Relaxed surfaces of Hf2Sc3Sb3 (Pnma)

Miller indices refer to the conventional cell with roughly a = 10.9 Å, b = 8.7 Å, c = 7.5 Å. A slab's termination, or an adsorbate's site, needn't be the most stable one. Unless it was free, the lattice is the bulk crystal's, which may come from another functional.

A (321) slab (32 Hf, 48 Sb and 48 Sc atoms), relaxed in r2SCAN+rVV10:
128
Lattice="15.863 0 0 -2.3517 17.2041 0 0 0 26.5674" pbc="T T F"
Sb 3.367 3.153 7.336
Sb 9.756 12.743 7.902
Hf 4.221 5.639 8.241
Hf 2.4 1.01 8.916
Sc 5.574 16.854 8.878
Sb -0.496 4.868 9.013
Sc 6.588 8.311 8.971
Sb 7.016 5.449 9.127
Sb -1.621 13.477 9.135
Hf 9.808 3.761 9.235
Sb 12.344 7.981 9.176
Sc 0.703 15.103 9.243
Sc 8.601 15.121 9.173
Sb 11.118 16.568 9.197
Sc 9.713 6.706 9.307
Sb 3.841 8.494 9.259
Hf 10.643 10.483 9.277
Sb 5.809 14.059 9.272
Sc 5.47 2.876 9.432
Sc 1.521 6.822 9.411
Sc 14.683 1.952 9.482
Sc 4.39 11.479 9.492
Sb 2.743 17.154 9.545
Sc 13.681 10.637 9.667
Hf 11.061 1.134 9.83
Hf 7.758 11.755 9.785
Hf 2.503 3.992 10.047
Sb 0.249 9.348 9.993
Sc 12.559 4.943 10.063
Sc 11.407 13.648 10.215
Sb 8.296 1.848 10.534
Hf -1.917 16.309 10.501
Sb 8.686 9.09 10.56
Hf 0.757 12.066 10.708
Sc 3.327 14.689 11.11
Sc 4.633 6.138 11.157
Hf 14.517 7.194 11.244
Sb 1.026 1.876 11.262
Hf 5.994 9.913 11.525
Hf 7.004 16.478 11.588
Sb 12.978 2.437 11.824
Sb 10.137 5.339 11.81
Sb 11.851 11.156 11.806
Sc 3.395 0.508 11.945
Sc -0.531 4.214 11.866
Sc 7.418 4.224 11.88
Sc 11.224 8.102 11.933
Sb 8.845 13.895 11.859
Sc 2.274 9.059 11.973
Sc 6.072 12.916 11.992
Sc -1.782 13.03 12.024
Sb 3.361 11.808 12.124
Sc 10.1 16.712 12.103
Sb 4.627 3.321 12.183
Sb 1.669 6.117 12.201
Sb 0.55 14.787 12.18
Hf 6.485 0.642 12.333
Hf 7.528 7.22 12.326
Hf -0.991 10.125 12.606
Sc 10.169 2.418 12.706
Sc 8.951 11.008 12.689
Sb 12.457 15.275 12.744
Hf 12.829 5.258 13.22
Hf 15.337 0.82 13.347
Sb 4.874 8.02 13.291
Sb 5.078 15.262 13.276
Sb 13.357 8.007 13.823
Sc 2.135 3.66 13.861
Sc 1 12.274 13.878
Hf 10.942 13.157 13.961
Hf 5.818 5.436 14.234
Hf 2.424 16.062 14.241
Sb 7.676 2.757 14.384
Sb 9.402 8.495 14.387
Sb 6.59 11.474 14.444
Sb 8.283 17.165 14.366
Sc -0.148 6.57 14.464
Sc 11.734 10.253 14.543
Sc 8.909 5.57 14.623
Sc 3.879 10.366 14.575
Sc 7.677 14.223 14.594
Sc -1.272 15.18 14.634
Sc 4.885 1.854 14.687
Sc 12.834 1.865 14.702
Sb 15.188 3.641 14.744
Sb 1.107 9.387 14.708
Sb 2.166 0.739 14.757
Sb 13.964 12.126 14.761
Hf 2.947 6.804 14.979
Hf 3.958 13.369 15.043
Sb 11.277 4.202 15.305
Hf 11.297 16.088 15.323
Sc 5.318 17.144 15.411
Sc 6.625 8.593 15.457
Hf 9.195 11.216 15.859
Sb 4.008 4.23 16.033
Sb 1.266 14.193 16.007
Hf 11.869 6.974 16.067
Sc 14.407 9.634 16.352
Sc 15.607 1.135 16.505
Hf 9.801 2.086 16.52
Sb 9.703 13.934 16.574
Hf 1.242 4.944 16.738
Hf 2.194 11.527 16.782
Sc 12.133 12.646 16.9
Sb 7.208 6.128 17.022
Sc 6.833 3.202 17.135
Sc 13.484 4.126 17.086
Sc 5.561 11.804 17.076
Sc 8.43 16.46 17.156
Hf 2.495 2.317 17.333
Sc 9.249 8.179 17.324
Sb 4.142 9.224 17.296
Hf -0.692 12.799 17.29
Sb 6.11 14.788 17.309
Sc 0.238 16.576 17.26
Sb 5.287 0.629 17.44
Sb 14.696 6.714 17.371
Sc 1.35 8.162 17.394
Sb 11.573 9.805 17.432
Sb 13.47 15.301 17.392
Sb 12.799 1.21 17.554
Sc 3.363 14.971 17.596
Hf 9.903 5.069 17.651
Sc 4.378 6.428 17.689
Hf 8.083 0.439 18.326
Sb 0.196 10.539 18.666
Sb 8.937 2.925 19.231

A (201) slab (24 Hf, 36 Sb and 36 Sc atoms), relaxed in r2SCAN+rVV10:
96
Lattice="8.6968 0 0 0 18.5852 0 0 0 28.189" pbc="T T F"
Sc 6.523 2.686 7.657
Sb 0.08 8.153 7.84
Sb 4.269 8.153 7.84
Sc 6.523 6.187 7.995
Sb 6.523 11.707 8.017
Sc 2.174 6.17 8.232
Sb 0.023 4.149 8.631
Sb 4.326 4.149 8.631
Sc 2.174 14.357 8.747
Sb 6.523 0.174 8.794
Hf 0.589 11.499 8.879
Hf 3.76 11.499 8.879
Sc 6.523 14.371 8.928
Sb 2.174 17.45 9.256
Sc 6.523 9.181 9.363
Hf 0.42 1.248 9.598
Hf 3.929 1.248 9.598
Sc 2.174 8.996 9.696
Hf 4.868 16.863 10.104
Hf 8.178 16.863 10.104
Hf 4.938 6.743 10.546
Hf 8.107 6.743 10.546
Sc 6.523 3.756 10.635
Sb 0.087 13.848 10.693
Sb 4.261 13.848 10.693
Sc 2.174 3.689 10.753
Sb 2.174 6.493 11.179
Sc 6.523 11.873 11.315
Sb 4.418 9.8 11.436
Sb 8.627 9.8 11.436
Sc 2.174 11.929 11.552
Sc 2.174 15.532 11.819
Sc 6.523 0.248 11.978
Sc 6.523 15.242 11.993
Sc 2.174 0.222 12.079
Sb 0.02 2.331 12.28
Sb 4.328 2.331 12.28
Sb 6.523 5.641 12.719
Sc 6.523 8.42 13.034
Sc 2.174 8.541 13.122
Sb 4.402 16.908 13.114
Sb 8.643 16.908 13.114
Hf 0.577 5.362 13.29
Hf 3.771 5.362 13.29
Sb 6.523 13.156 13.869
Hf 0.57 13.865 13.87
Hf 3.778 13.865 13.87
Sc 6.523 3.139 14.017
Sc 2.174 2.937 14.172
Hf 4.918 10.797 14.319
Hf 8.127 10.797 14.319
Sb 2.174 11.506 14.32
Hf 4.926 0.715 14.899
Hf 8.119 0.715 14.899
Sb 0.054 7.754 15.075
Sb 4.294 7.754 15.075
Sc 6.523 16.121 15.067
Sc 2.174 16.242 15.155
Sb 2.174 0.436 15.47
Sb 4.369 3.746 15.909
Sb 8.676 3.746 15.909
Sc 6.523 5.855 16.11
Sc 2.174 5.829 16.211
Sc 2.174 9.42 16.196
Sc 6.523 9.13 16.37
Sc 6.523 12.733 16.637
Sb 0.07 14.862 16.753
Sb 4.278 14.862 16.753
Sc 2.174 12.789 16.874
Sb 6.523 18.169 17.01
Sc 6.523 2.387 17.436
Sb 4.435 10.814 17.496
Sb 8.61 10.814 17.496
Sc 2.174 2.321 17.554
Hf 0.59 17.919 17.643
Hf 3.759 17.919 17.643
Hf 0.519 7.799 18.085
Hf 3.829 7.799 18.085
Sc 6.523 15.666 18.493
Hf 4.768 4.829 18.591
Hf 8.277 4.829 18.591
Sc 2.174 15.481 18.826
Sb 6.523 7.212 18.933
Sc 2.174 10.291 19.261
Hf 4.937 13.163 19.31
Hf 8.108 13.163 19.31
Sb 2.174 5.903 19.395
Sc 6.523 10.305 19.442
Sb 4.371 1.928 19.558
Sb 8.674 1.928 19.558
Sc 6.523 18.492 19.957
Sb 2.174 12.955 20.172
Sc 2.174 18.475 20.194
Sb 4.428 16.509 20.349
Sb 8.617 16.509 20.349
Sc 2.174 3.391 20.532
